Relaxed point defects in ZnBeSe2 (Pmc21)

Each is one defect in a periodic cell, named by the atoms that it adds and removes. Nearby atoms may have rearranged, and its site needn't be the most stable one. Unless it was free, the lattice is the bulk crystal's, which may come from another functional.

One Se vacancy (Be12Se23Zn12, charge +2), relaxed in r2SCAN+rVV10:
47
Lattice="3.7867 -6.6165 6.2688 3.7867 -6.6165 -6.2688 7.5735 6.6165 0" pbc="T T T"
Se 9.39 -0.968 -4.06
Se 5.655 -7.607 -4.029
Se 3.789 -4.576 -3.842
Se 7.546 -4.565 -3.847
Be 9.485 -5.559 -3.19
Be 5.67 -5.59 -3.112
Zn 11.332 -2.164 -3.126
Be 9.449 1.044 -3.108
Zn 3.425 -2.426 -2.959
Zn 7.919 -2.423 -2.959
Se 5.686 -5.621 -0.891
Se 9.476 -5.6 -0.925
Se 13.26 -5.624 -0.901
Se 5.701 1.01 -0.875
Se 9.472 0.989 -0.891
Se 7.568 -8.735 -0.687
Se 11.361 -8.729 -0.702
Se 7.576 -2.096 -0.651
Se 11.359 -2.083 -0.692
Se 7.567 4.533 -0.697
Be 9.459 -7.71 -0.594
Se 3.782 -2.104 -0.65
Zn 7.593 -11.075 -0.006
Be 5.679 -7.661 -0.044
Be 13.248 -7.656 -0.043
Zn 3.793 -4.452 0.05
Zn 7.573 -4.446 0.016
Zn 11.389 -4.407 -0.017
Be 1.869 -1.054 0.01
Be 5.674 -1.059 -0.034
Be 9.489 -1.038 0.007
Zn 3.767 2.178 0.002
Zn 7.615 2.221 0.037
Se 5.747 -7.575 2.207
Se 5.67 -0.997 2.213
Se 9.48 -0.967 2.236
Se 7.589 -4.549 2.444
Se 11.373 -4.503 2.426
Se 7.574 2.119 2.448
Se 3.8 -4.54 2.463
Zn 3.759 -2.213 3.108
Zn 7.585 -2.182 3.096
Zn 11.382 -2.126 3.14
Be 9.464 1.072 3.13
Be 5.682 -5.557 3.162
Be 9.49 -5.059 3.324
Se 5.692 -5.649 5.375

One Se vacancy (Be12Se23Zn12, charge -2), relaxed in r2SCAN+rVV10:
47
Lattice="3.7867 -6.6165 6.2688 3.7867 -6.6165 -6.2688 7.5735 6.6165 0" pbc="T T T"
Zn 4.406 -4.537 -4.997
Se 5.782 -7.597 -4.069
Se 9.516 -0.741 -4.044
Se 7.76 -4.432 -3.868
Be 5.83 -5.47 -3.374
Be 9.551 -5.551 -3.162
Zn 2.995 -3.246 -3.202
Zn 11.364 -2.057 -3.169
Zn 7.575 -2.034 -3.216
Be 9.341 1.392 -3.13
Se 5.664 -5.612 -1.062
Se 9.5 -5.634 -0.914
Se 3.785 -2.154 -0.854
Se 5.685 0.969 -0.938
Se 9.457 1.011 -0.899
Se 13.405 -5.533 -0.847
Se 11.379 -8.679 -0.694
Se 7.59 -2.094 -0.737
Se 11.357 -2.067 -0.724
Se 7.579 4.54 -0.723
Se 7.587 -8.826 -0.592
Be 5.729 -7.666 -0.055
Zn 7.557 -4.449 -0.06
Be 1.974 -1.069 -0.08
Be 5.647 -1.098 -0.089
Zn 3.784 2.182 -0.05
Be 9.425 -7.683 0.023
Be 13.27 -7.561 -0.041
Zn 3.814 -4.405 0.003
Zn 11.443 -4.443 -0.039
Be 9.456 -1.036 -0.023
Zn 7.558 2.212 -0.002
Se 9.339 -7.692 2.237
Se 5.698 -7.616 2.201
Se 5.667 -0.986 2.192
Se 9.419 -0.92 2.23
Se 3.818 -4.527 2.427
Se 7.511 -4.521 2.403
Se 11.157 -4.485 2.397
Se 7.624 2.173 2.445
Be 5.668 -5.603 3.143
Be 9.365 -5.648 3.056
Zn 7.557 -2.18 3.141
Zn 11.328 -2.139 3.079
Be 9.495 1.114 3.194
Zn 3.816 -2.225 3.27
Se 5.647 -5.62 5.382

One Se vacancy (Be12Se23Zn12, charge +1, atomic moments summing to 0.4 μB), relaxed in r2SCAN+rVV10:
47
Lattice="3.7867 -6.6165 6.2688 3.7867 -6.6165 -6.2688 7.5735 6.6165 0" pbc="T T T"
Se 5.634 -7.636 -4.033
Se 9.293 -1.011 -4.007
Se 3.799 -4.546 -3.825
Se 7.531 -4.508 -3.81
Be 5.673 -5.598 -3.15
Be 9.46 -5.529 -3.158
Zn 4.08 -2.205 -3.128
Zn 7.267 -2.156 -3.124
Zn 11.266 -2.176 -3.12
Be 9.457 1.039 -3.123
Se 5.694 -5.657 -0.899
Se 9.474 -5.615 -0.893
Se 13.254 -5.634 -0.892
Se 5.687 1.003 -0.851
Se 9.463 0.986 -0.893
Se 7.57 -8.756 -0.696
Se 11.363 -8.738 -0.7
Se 3.814 -2.11 -0.693
Se 7.557 -2.077 -0.69
Se 11.364 -2.091 -0.682
Se 7.557 4.531 -0.688
Be 9.459 -7.728 -0.513
Zn 7.6 -11.099 0.023
Be 5.693 -7.674 0.009
Be 13.238 -7.654 0.017
Zn 3.802 -4.45 0.003
Zn 7.557 -4.413 -0.024
Zn 11.384 -4.414 0.004
Be 1.893 -1.085 -0.013
Be 5.675 -1.086 0.019
Be 9.474 -1.051 -0.008
Zn 3.742 2.161 0.044
Zn 7.607 2.218 0.039
Se 9.509 -0.985 2.243
Se 5.864 -7.647 2.251
Se 5.657 -0.981 2.254
Se 3.821 -4.564 2.434
Se 7.592 -4.537 2.426
Se 11.365 -4.515 2.445
Se 7.571 2.102 2.46
Be 5.707 -5.602 3.134
Zn 3.746 -2.233 3.106
Zn 7.592 -2.17 3.105
Zn 11.452 -2.144 3.149
Be 9.477 1.062 3.129
Be 9.479 -5.139 3.32
Se 5.69 -5.669 5.364

One Se vacancy (Be12Se23Zn12, charge -3, atomic moments summing to 0.5 μB), relaxed in r2SCAN+rVV10:
47
Lattice="3.7867 -6.6165 6.2688 3.7867 -6.6165 -6.2688 7.5735 6.6165 0" pbc="T T T"
Zn 4.288 -4.437 -4.462
Se 5.808 -7.626 -4.078
Se 9.537 -0.705 -4.044
Se 7.8 -4.444 -3.881
Be 5.904 -5.525 -3.338
Be 9.58 -5.547 -3.188
Zn 2.707 -3.097 -3.181
Zn 11.371 -2.057 -3.183
Zn 7.616 -2.034 -3.246
Be 9.293 1.477 -3.091
Se 5.684 -5.612 -1.053
Se 5.674 0.971 -0.953
Se 9.496 -5.643 -0.942
Se 13.391 -5.548 -0.898
Se 3.784 -2.127 -0.871
Se 9.462 0.979 -0.89
Se 7.6 -2.096 -0.756
Se 7.59 -8.806 -0.659
Se 11.378 -8.695 -0.699
Se 11.379 -2.077 -0.742
Se 7.547 4.545 -0.687
Be 5.771 -7.65 -0.095
Zn 7.565 -4.452 -0.065
Zn 11.446 -4.459 -0.08
Be 1.969 -1.053 -0.083
Be 5.656 -1.094 -0.098
Zn 3.732 2.154 -0.052
Be 9.414 -7.699 -0.005
Be 13.253 -7.548 -0.035
Zn 3.818 -4.389 -0.043
Be 9.477 -1.068 -0.01
Zn 7.568 2.204 -0.03
Se 5.704 -7.538 2.144
Se 9.358 -7.723 2.22
Se 5.706 -0.987 2.172
Se 9.486 -0.977 2.239
Se 11.098 -4.524 2.344
Se 3.825 -4.531 2.39
Se 7.508 -4.525 2.397
Se 7.652 2.16 2.421
Be 9.344 -5.682 3.037
Zn 7.591 -2.189 3.134
Zn 11.445 -2.22 3.139
Be 5.658 -5.583 3.178
Zn 3.837 -2.229 3.225
Be 9.512 1.078 3.163
Se 5.589 -5.611 5.403

One Zn vacancy (Be12Se24Zn11, charge -2), relaxed in r2SCAN+rVV10:
47
Lattice="3.7867 -6.6165 6.2688 3.7867 -6.6165 -6.2688 7.5735 6.6165 0" pbc="T T T"
Se 5.69 -7.6 -4.034
Se 9.465 -0.976 -4.049
Se 3.789 -4.539 -3.921
Se 7.56 -4.518 -3.832
Be 5.602 -5.527 -3.151
Zn 7.568 -2.176 -3.155
Be 9.549 1.092 -3.157
Be 9.455 -5.549 -3.147
Zn 3.766 -2.289 -3.145
Zn 11.358 -2.172 -3.129
Se 5.677 -5.621 -0.893
Se 9.489 -5.615 -0.902
Se 13.38 -5.604 -0.882
Se 5.665 0.997 -0.894
Se 9.469 0.98 -0.893
Se 11.343 -8.717 -0.687
Se 3.785 -2.085 -0.697
Se 7.573 -2.097 -0.701
Se 11.38 -2.099 -0.69
Se 7.575 4.507 -0.697
Se 7.576 -8.789 -0.637
Be 13.237 -7.615 -0.064
Be 5.766 -7.683 -0.03
Be 9.388 -7.688 -0.044
Zn 11.473 -4.478 -0.036
Zn 3.787 -4.414 0.03
Zn 7.583 -4.443 0.01
Be 5.668 -1.052 -0.014
Be 9.482 -1.065 -0.014
Be 1.897 -0.985 -0.044
Zn 3.669 2.143 -0.028
Zn 7.572 2.185 0.019
Se 5.687 -7.598 2.237
Se 9.439 -7.599 2.237
Se 5.668 -0.987 2.237
Se 9.47 -0.988 2.231
Se 3.789 -4.514 2.445
Se 7.578 -4.518 2.449
Se 11.379 -4.532 2.431
Se 7.577 2.095 2.452
Be 9.48 -5.56 3.122
Zn 11.374 -2.201 3.133
Be 5.684 -5.581 3.204
Zn 7.573 -2.183 3.159
Be 9.472 1.042 3.202
Zn 3.769 -2.182 3.253
Se 5.556 -5.595 5.389

One Zn vacancy (Be12Se24Zn11, charge -1, atomic moments summing to 0.7 μB), relaxed in r2SCAN+rVV10:
47
Lattice="3.7867 -6.6165 6.2688 3.7867 -6.6165 -6.2688 7.5735 6.6165 0" pbc="T T T"
Se 5.677 -7.593 -4.034
Se 9.469 -0.981 -4.038
Se 3.783 -4.534 -3.939
Se 7.559 -4.513 -3.819
Be 9.459 -5.555 -3.151
Be 5.596 -5.517 -3.154
Be 9.545 1.097 -3.157
Zn 3.764 -2.289 -3.146
Zn 7.567 -2.172 -3.141
Zn 11.359 -2.175 -3.125
Se 5.681 -5.607 -0.9
Se 9.528 -5.631 -0.901
Se 13.38 -5.635 -0.913
Se 5.635 0.999 -0.892
Se 9.472 0.981 -0.899
Se 7.57 -8.761 -0.652
Se 11.367 -8.692 -0.687
Se 3.774 -2.082 -0.7
Se 7.569 -2.103 -0.69
Se 11.378 -2.087 -0.687
Se 7.586 4.479 -0.701
Be 5.751 -7.669 -0.021
Be 9.424 -7.697 -0.016
Be 13.299 -7.663 -0.021
Zn 7.599 -4.451 0.01
Zn 3.785 -4.415 0.026
Zn 11.495 -4.43 -0.006
Be 5.658 -1.057 -0.013
Be 9.472 -1.059 -0.016
Be 1.881 -1.021 -0.022
Zn 3.651 2.169 0.004
Zn 7.569 2.16 0.022
Se 5.685 -7.601 2.233
Se 9.442 -7.606 2.242
Se 5.67 -0.991 2.234
Se 9.469 -0.994 2.228
Se 3.787 -4.493 2.441
Se 11.375 -4.533 2.441
Se 7.567 -4.518 2.456
Se 7.581 2.094 2.462
Be 9.468 -5.561 3.123
Zn 11.373 -2.2 3.125
Be 9.486 1.051 3.144
Be 5.664 -5.578 3.168
Zn 3.764 -2.158 3.232
Zn 7.57 -2.18 3.154
Se 5.53 -5.62 5.372

One Be vacancy (Be11Se24Zn12, charge -1, atomic moments summing to 0.7 μB), relaxed in r2SCAN+rVV10:
47
Lattice="3.7867 -6.6165 6.2688 3.7867 -6.6165 -6.2688 7.5735 6.6165 0" pbc="T T T"
Se 5.672 -7.58 -4.045
Se 9.459 -0.995 -4.037
Se 3.781 -4.49 -3.825
Se 7.561 -4.495 -3.828
Be 5.667 -5.535 -3.15
Be 9.469 1.058 -3.166
Be 9.446 -5.542 -3.136
Zn 11.351 -2.168 -3.124
Zn 3.835 -2.124 -3.117
Zn 7.48 -2.133 -3.119
Se 9.466 -5.682 -0.948
Se 5.654 -5.638 -0.903
Se 13.29 -5.646 -0.904
Se 5.68 0.975 -0.872
Se 9.474 0.965 -0.912
Se 7.512 -8.675 -0.697
Se 11.417 -8.67 -0.696
Se 3.791 -2.094 -0.675
Se 7.572 -2.12 -0.676
Se 11.321 -2.146 -0.689
Se 7.626 4.511 -0.691
Zn 7.576 -10.976 0.003
Be 5.655 -7.714 -0.029
Be 13.28 -7.735 -0.035
Zn 7.617 -4.485 -0.013
Zn 11.341 -4.513 0
Zn 3.782 -4.427 0.021
Be 5.691 -1.072 0.024
Be 9.453 -1.081 -0.007
Be 1.918 -1.035 -0.012
Zn 7.583 2.171 0.01
Zn 3.81 2.271 0.002
Se 5.667 -7.598 2.229
Se 9.448 -7.587 2.188
Se 9.47 -0.985 2.229
Se 5.685 -1.003 2.25
Se 3.786 -4.504 2.449
Se 7.576 -4.536 2.433
Se 11.348 -4.534 2.446
Se 7.583 2.107 2.443
Be 5.68 -5.553 3.126
Zn 11.365 -2.195 3.143
Be 9.473 1.059 3.127
Be 9.45 -5.634 3.157
Zn 3.763 -2.162 3.196
Zn 7.597 -2.214 3.204
Se 5.689 -5.599 5.374

One interstitial Se atom (Be12Se25Zn12, charge -2), loosely relaxed in r2SCAN+rVV10:
49
Lattice="3.7867 -6.6165 6.2688 3.7867 -6.6165 -6.2688 7.5735 6.6165 0" pbc="T T T"
Se 9.595 -1.046 -4.057
Se 5.741 -7.591 -4.001
Se 7.63 -4.456 -3.866
Se 3.992 -4.475 -3.761
Be 9.486 -5.554 -3.192
Zn 3.767 -2.101 -3.158
Zn 7.579 -2.066 -3.181
Be 5.82 -5.525 -3.131
Zn 11.437 -2.2 -3.077
Be 9.874 0.911 -3.008
Se 9.484 -5.654 -0.996
Se 5.648 1.05 -1.015
Se 5.749 -5.61 -0.884
Se 13.221 -5.599 -0.86
Se 7.552 -2.024 -0.762
Se 9.599 0.945 -0.796
Se 7.581 -8.714 -0.67
Se 3.777 -2.085 -0.708
Se 11.414 -2.101 -0.685
Se 7.573 4.498 -0.733
Be 9.486 -7.649 -0.078
Be 5.672 -0.995 -0.099
Zn 7.599 2.155 -0.088
Be 5.677 -7.651 0
Be 13.277 -7.68 -0.039
Be 1.864 -1.097 0.035
Zn 3.762 2.191 -0.047
Zn 7.51 -11.038 0.099
Zn 3.87 -4.413 0.092
Be 9.501 -1.06 0.141
Zn 7.606 -4.381 0.158
Zn 11.372 -4.449 0.258
Se 9.443 -3.601 1.645
Se 5.537 -7.702 2.247
Se 9.446 -7.496 2.168
Se 5.741 -0.952 2.15
Se 9.459 -0.675 2.355
Se 7.507 2.169 2.375
Se 3.638 -4.41 2.512
Se 6.956 -4.713 2.607
Se 11.928 -4.761 2.651
Be 9.296 -5.361 2.94
Zn 7.641 -2.311 3.008
Zn 11.242 -2.411 3.059
Zn 3.896 -2.112 3.17
Be 9.345 1.269 3.176
Be 5.267 -5.73 3.266
Se 5.576 -5.685 5.477
Se 7.591 -2.096 5.512

One interstitial Se atom (Be12Se25Zn12, charge -1, atomic moments summing to 0.7 μB), loosely relaxed in r2SCAN+rVV10:
49
Lattice="3.7867 -6.6165 6.2688 3.7867 -6.6165 -6.2688 7.5735 6.6165 0" pbc="T T T"
Se 9.438 -0.967 -4.055
Se 5.698 -7.633 -4.023
Se 7.669 -4.461 -3.838
Se 4.192 -4.61 -3.712
Be 9.472 -5.563 -3.195
Zn 3.614 -2.252 -3.175
Be 5.966 -5.633 -3.066
Zn 11.329 -2.157 -3.135
Zn 7.519 -2.116 -3.095
Be 9.84 0.993 -3.108
Se 9.452 -5.687 -0.993
Se 13.243 -5.648 -0.941
Se 5.63 0.968 -0.936
Se 9.49 0.98 -0.911
Se 5.778 -5.613 -0.845
Se 11.318 -8.722 -0.672
Se 3.729 -2.117 -0.723
Se 7.55 -2.096 -0.668
Se 11.34 -2.058 -0.719
Se 7.526 4.507 -0.719
Se 7.521 -8.743 -0.64
Zn 7.561 2.175 -0.066
Be 9.415 -7.675 -0.01
Be 13.211 -7.672 -0.029
Be 5.645 -7.624 0.042
Zn 3.819 -4.448 -0.001
Zn 11.372 -4.437 0
Be 1.856 -1.084 0.002
Be 5.621 -1.075 -0.039
Be 9.442 -1.035 0.005
Zn 3.737 2.166 0
Zn 7.496 -11.056 0.167
Zn 7.703 -4.406 0.178
Se 9.972 -4.09 1.985
Se 9.35 -7.62 2.238
Se 12.73 -3.99 2.177
Se 5.623 -0.978 2.196
Se 9.38 -0.851 2.234
Se 5.588 -7.417 2.266
Se 3.614 -4.459 2.437
Se 7.511 2.148 2.387
Se 7.127 -4.47 2.578
Be 9.025 -5.606 3.128
Zn 11.282 -2.184 3.116
Zn 7.539 -2.137 3.148
Be 9.349 1.135 3.1
Be 5.367 -5.502 3.231
Zn 3.776 -2.188 3.202
Se 5.584 -5.649 5.441

One interstitial Se atom (Be12Se25Zn12, charge -3, atomic moments summing to 0.5 μB), loosely relaxed in r2SCAN+rVV10:
49
Lattice="3.7867 -6.6165 6.2688 3.7867 -6.6165 -6.2688 7.5735 6.6165 0" pbc="T T T"
Se 9.603 -1.056 -4.058
Se 5.745 -7.601 -4.009
Se 4.078 -4.49 -3.769
Se 7.65 -4.441 -3.846
Be 9.497 -5.557 -3.191
Zn 3.761 -2.134 -3.157
Zn 7.563 -2.027 -3.154
Be 5.873 -5.547 -3.107
Zn 11.445 -2.205 -3.071
Be 9.966 0.917 -3.039
Se 9.482 -5.668 -1.011
Se 5.611 1.065 -1.03
Se 5.768 -5.622 -0.867
Se 13.216 -5.615 -0.883
Se 9.622 0.97 -0.834
Se 7.581 -8.722 -0.659
Se 11.36 -8.716 -0.741
Se 3.79 -2.076 -0.706
Se 11.402 -2.107 -0.677
Se 7.568 -1.996 -0.741
Se 7.567 4.494 -0.744
Be 9.471 -7.648 -0.057
Be 5.667 -0.969 -0.097
Zn 7.604 2.142 -0.126
Be 5.665 -7.663 0.009
Be 13.274 -7.682 -0.038
Be 1.855 -1.109 0.034
Zn 3.72 2.192 -0.022
Zn 7.494 -11.049 0.102
Zn 3.88 -4.409 0.088
Be 9.554 -0.996 0.116
Zn 7.636 -4.354 0.161
Zn 11.357 -4.47 0.279
Se 9.449 -3.666 1.766
Se 5.75 -0.936 2.135
Se 5.546 -7.717 2.244
Se 9.409 -7.474 2.185
Se 9.535 -0.652 2.287
Se 7.514 2.168 2.359
Se 3.621 -4.395 2.509
Se 6.847 -4.683 2.594
Se 12.063 -4.732 2.61
Be 8.932 -5.396 2.975
Zn 7.707 -2.259 3.006
Zn 11.28 -2.467 3.05
Zn 3.916 -2.097 3.175
Be 9.342 1.26 3.15
Be 5.217 -5.756 3.266
Se 5.56 -5.704 5.474

One interstitial Be atom (Be13Se24Zn12, charge +2), relaxed in r2SCAN+rVV10:
49
Lattice="3.7867 -6.6165 6.2688 3.7867 -6.6165 -6.2688 7.5735 6.6165 0" pbc="T T T"
Se 5.745 -7.591 -4.071
Se 9.442 -0.979 -4.082
Se 7.549 -4.488 -3.851
Se 3.79 -4.536 -3.844
Be 5.683 -5.544 -3.153
Zn 3.788 -2.2 -3.178
Be 9.467 1.065 -3.191
Be 9.354 -5.495 -3.105
Zn 7.555 -2.163 -3.148
Zn 11.368 -1.929 -3.086
Se 5.684 -5.645 -0.925
Se 9.465 -5.636 -0.917
Se 13.274 -5.624 -0.92
Se 5.679 0.985 -0.939
Se 9.478 0.984 -0.942
Se 7.577 -8.721 -0.671
Se 11.361 -8.717 -0.688
Se 3.784 -2.104 -0.74
Se 7.573 -2.097 -0.72
Se 11.372 -2.114 -0.708
Se 7.577 4.532 -0.68
Be 13.249 -7.666 -0.05
Be 1.921 -1.054 -0.051
Be 5.663 -1.07 -0.131
Be 9.473 -1.067 -0.126
Zn 7.578 2.194 -0.102
Zn 7.602 -11.061 0.009
Be 5.679 -7.67 -0.024
Be 9.465 -7.673 -0.027
Zn 3.801 -4.423 -0.048
Zn 7.564 -4.43 -0.04
Zn 11.365 -4.446 -0.028
Zn 3.79 2.173 -0.008
Be 7.575 0.005 2.079
Se 5.65 -7.606 2.214
Se 9.458 -7.601 2.204
Se 5.685 -0.975 2.191
Se 9.463 -0.984 2.191
Se 7.574 -4.582 2.384
Se 3.837 -4.519 2.392
Se 11.35 -4.537 2.398
Se 7.586 2.111 2.41
Be 5.691 -5.582 3.124
Be 9.472 -5.575 3.089
Zn 7.565 -2.371 3.213
Zn 3.658 -2.293 3.24
Zn 11.502 -2.299 3.214
Be 9.59 1.107 3.156
Se 5.692 -5.636 5.347

Zn in place of one Se atom (Be12Se23Zn13, charge +2), loosely relaxed in r2SCAN+rVV10:
48
Lattice="3.7867 -6.6165 6.2688 3.7867 -6.6165 -6.2688 7.5735 6.6165 0" pbc="T T T"
Se 5.656 -7.606 -4.032
Se 9.404 -0.964 -4.048
Se 3.804 -4.555 -3.841
Se 7.552 -4.548 -3.823
Be 9.479 -5.562 -3.174
Be 5.674 -5.585 -3.114
Zn 11.335 -2.179 -3.119
Be 9.459 1.061 -3.109
Zn 3.611 -2.334 -3.02
Zn 7.753 -2.322 -3.008
Se 5.681 -5.633 -0.886
Se 9.485 -5.628 -0.884
Se 13.255 -5.634 -0.901
Se 9.469 0.987 -0.892
Se 5.697 0.995 -0.849
Se 7.558 -8.752 -0.691
Se 11.371 -8.742 -0.695
Se 3.796 -2.103 -0.662
Se 7.569 -2.092 -0.653
Se 11.359 -2.094 -0.69
Se 7.57 4.52 -0.695
Be 9.457 -7.742 -0.485
Zn 7.59 -11.086 -0.001
Be 5.674 -7.669 -0.031
Be 13.259 -7.662 -0.03
Zn 3.788 -4.446 0.033
Zn 7.568 -4.439 0.004
Zn 11.397 -4.411 -0.006
Be 1.879 -1.065 -0.002
Be 5.675 -1.071 -0.001
Be 9.487 -1.044 -0.005
Zn 3.758 2.159 0.023
Zn 7.612 2.209 0.044
Zn 9.495 -7.441 2.118
Se 5.742 -7.589 2.218
Se 5.663 -0.993 2.234
Se 9.476 -0.972 2.233
Se 7.583 -4.534 2.442
Se 11.365 -4.515 2.439
Se 3.799 -4.537 2.454
Se 7.566 2.103 2.465
Zn 3.75 -2.21 3.108
Zn 7.584 -2.161 3.108
Zn 11.373 -2.138 3.15
Be 9.468 1.067 3.13
Be 5.68 -5.557 3.153
Be 9.478 -5.141 3.325
Se 5.687 -5.656 5.372

Zn in place of one Se atom (Be12Se23Zn13, charge +4), loosely relaxed in r2SCAN+rVV10:
48
Lattice="3.7867 -6.6165 6.2688 3.7867 -6.6165 -6.2688 7.5735 6.6165 0" pbc="T T T"
Se 9.412 -0.963 -4.051
Se 5.66 -7.62 -3.98
Se 3.823 -4.593 -3.797
Se 7.565 -4.579 -3.809
Be 9.481 -5.583 -3.193
Be 5.709 -5.605 -3.106
Zn 11.319 -2.205 -3.148
Be 9.499 1.022 -3.059
Zn 7.911 -2.405 -3.011
Zn 3.437 -2.477 -2.877
Se 13.256 -5.635 -0.867
Se 5.681 -5.628 -0.841
Se 9.471 -5.616 -0.835
Se 5.707 1.036 -0.827
Se 9.516 1.013 -0.848
Be 9.551 -7.787 -0.725
Se 11.3 -2.137 -0.707
Se 7.579 -1.947 -0.705
Se 7.593 -8.77 -0.645
Se 3.799 -2.09 -0.6
Se 7.609 4.521 -0.641
Be 5.525 -7.741 -0.06
Zn 7.521 -4.173 -0.053
Be 13.292 -7.662 -0.019
Be 5.659 -1.018 -0.014
Be 9.52 -0.998 0.027
Zn 3.771 2.171 0.044
Zn 7.599 -11.163 0.061
Zn 3.778 -4.411 0.136
Zn 11.434 -4.421 0.074
Be 1.893 -1.054 0.056
Zn 7.637 2.203 0.088
Zn 7.603 -6.598 0.733
Se 5.764 -7.598 2.243
Se 5.709 -1.021 2.242
Se 9.56 -0.953 2.243
Se 7.626 -4.612 2.437
Se 3.812 -4.531 2.531
Se 11.417 -4.539 2.48
Se 7.579 2.073 2.5
Zn 3.78 -2.197 3.083
Zn 7.671 -2.113 3.092
Be 5.658 -5.55 3.225
Zn 11.311 -2.227 3.242
Be 9.476 1.073 3.18
Be 9.546 -5.084 3.38
Se 5.712 -5.657 5.41
Se 7.651 -2.151 5.536

Zn in place of one Se atom (Be12Se23Zn13, charge -2), relaxed in r2SCAN+rVV10:
48
Lattice="3.7867 -6.6165 6.2688 3.7867 -6.6165 -6.2688 7.5735 6.6165 0" pbc="T T T"
Se 5.549 -7.651 -4.026
Se 9.11 -1.057 -4.005
Se 3.703 -4.603 -3.815
Se 7.515 -4.56 -3.833
Be 5.624 -5.603 -3.177
Be 9.431 -5.507 -3.205
Be 9.356 1.012 -3.18
Zn 6.866 -2.264 -3.094
Zn 11.121 -2.134 -3.121
Zn 4.424 -2.257 -3.048
Se 9.451 -5.611 -1.004
Se 5.678 -5.641 -0.909
Se 13.228 -5.614 -0.878
Se 9.442 1 -0.91
Se 7.555 -8.74 -0.782
Se 5.655 1.032 -0.822
Se 11.353 -2.078 -0.671
Se 7.533 4.559 -0.695
Se 3.743 -2.091 -0.634
Se 7.559 -2.086 -0.645
Be 9.469 -7.709 -0.139
Zn 7.568 -11.03 0.041
Be 5.732 -7.676 0.014
Be 13.161 -7.671 0.011
Zn 3.783 -4.432 -0.002
Zn 7.598 -4.434 0.011
Zn 11.292 -4.44 0.033
Be 1.847 -1.048 0.007
Be 5.655 -1.046 0.018
Be 9.451 -1.038 0.002
Zn 3.756 2.237 0.039
Zn 7.556 2.225 0.015
Zn 9.418 -7.169 1.947
Se 5.633 -0.942 2.239
Se 9.536 -0.945 2.239
Se 6.002 -7.628 2.26
Se 3.814 -4.566 2.433
Se 7.577 -4.434 2.443
Se 7.574 2.136 2.441
Se 11.326 -4.411 2.469
Be 5.759 -5.575 3.099
Zn 3.719 -2.21 3.079
Zn 7.575 -2.128 3.06
Zn 11.55 -2.089 3.109
Be 9.47 1.081 3.14
Be 9.43 -5.438 3.24
Se 5.669 -5.625 5.359
Se 7.568 -2.099 5.47

Zn in place of one Se atom (Be12Se23Zn13, charge -4), relaxed in r2SCAN+rVV10:
48
Lattice="3.7867 -6.6165 6.2688 3.7867 -6.6165 -6.2688 7.5735 6.6165 0" pbc="T T T"
Se 5.714 -7.64 -3.914
Zn 3.777 -5.087 -3.865
Se 9.336 -1.071 -3.928
Se 7.627 -4.597 -3.726
Zn 3.723 -2.749 -3.733
Be 9.534 -5.527 -3.059
Zn 7.42 -2.265 -3.092
Zn 11.334 -2.118 -3.063
Be 5.729 -5.603 -2.999
Be 9.4 1.016 -3.025
Zn 3.802 -4.15 -1.732
Se 7.592 -8.568 -0.793
Se 9.514 -5.55 -0.81
Se 13.314 -5.602 -0.841
Se 5.687 1.048 -0.807
Se 5.687 -5.586 -0.742
Se 9.457 0.97 -0.75
Se 11.357 -8.696 -0.592
Se 7.547 -2.085 -0.626
Se 11.365 -2.069 -0.611
Se 7.587 4.563 -0.594
Se 3.785 -1.972 -0.49
Be 5.703 -7.601 0.073
Be 9.451 -7.602 0.055
Be 13.255 -7.621 0.093
Zn 7.556 -4.414 0.108
Zn 11.46 -4.411 0.113
Be 1.95 -0.969 0.1
Be 5.629 -1.023 0.079
Be 9.442 -1.041 0.088
Zn 3.725 2.158 0.116
Zn 7.624 2.216 0.101
Zn 7.633 -10.766 0.324
Se 5.713 -7.601 2.298
Se 9.388 -7.555 2.28
Se 5.716 -0.954 2.334
Se 9.48 -1.018 2.343
Se 3.81 -4.619 2.361
Se 7.537 -4.499 2.54
Se 11.291 -4.528 2.54
Se 7.626 2.124 2.538
Zn 3.789 -2.352 3.039
Be 5.61 -5.565 3.182
Be 9.415 -5.54 3.192
Zn 7.574 -2.181 3.249
Zn 11.443 -2.2 3.222
Be 9.56 1.074 3.199
Se 5.627 -5.563 5.409

Zn in place of one Se atom (Be12Se23Zn13, charge +1, atomic moments summing to 0.5 μB), loosely relaxed in r2SCAN+rVV10:
48
Lattice="3.7867 -6.6165 6.2688 3.7867 -6.6165 -6.2688 7.5735 6.6165 0" pbc="T T T"
Se 5.635 -7.642 -4.022
Se 9.303 -1.025 -4.01
Se 3.789 -4.574 -3.83
Se 7.522 -4.517 -3.83
Be 9.461 -5.512 -3.215
Be 5.669 -5.611 -3.143
Zn 11.278 -2.187 -3.116
Be 9.449 1.02 -3.125
Zn 3.968 -2.304 -3
Zn 7.369 -2.241 -3.006
Se 9.469 -5.54 -0.991
Se 5.693 -5.648 -0.894
Se 13.257 -5.631 -0.886
Se 9.476 0.986 -0.896
Se 5.682 0.997 -0.849
Se 7.589 -8.729 -0.708
Se 11.353 -8.709 -0.726
Se 11.375 -2.074 -0.679
Se 7.558 4.524 -0.682
Se 3.791 -2.119 -0.618
Se 7.565 -2.089 -0.62
Be 9.463 -7.6 -0.365
Zn 7.597 -11.069 0.003
Be 5.716 -7.679 0.001
Be 13.226 -7.669 0.002
Zn 3.803 -4.465 0.039
Zn 7.57 -4.437 -0.002
Zn 11.371 -4.402 -0.031
Be 1.875 -1.072 0.009
Be 5.67 -1.079 0.034
Be 9.489 -1.044 0
Zn 3.751 2.204 0.02
Zn 7.614 2.206 0.026
Zn 9.431 -7.53 1.959
Se 9.521 -0.978 2.239
Se 5.852 -7.66 2.26
Se 5.664 -0.979 2.254
Se 7.592 -4.543 2.44
Se 11.363 -4.525 2.424
Se 7.586 2.104 2.438
Se 3.821 -4.567 2.46
Be 5.705 -5.611 3.145
Zn 3.756 -2.226 3.113
Zn 7.605 -2.151 3.102
Be 9.479 1.06 3.139
Zn 11.436 -2.15 3.16
Be 9.484 -5.164 3.312
Se 5.695 -5.661 5.371
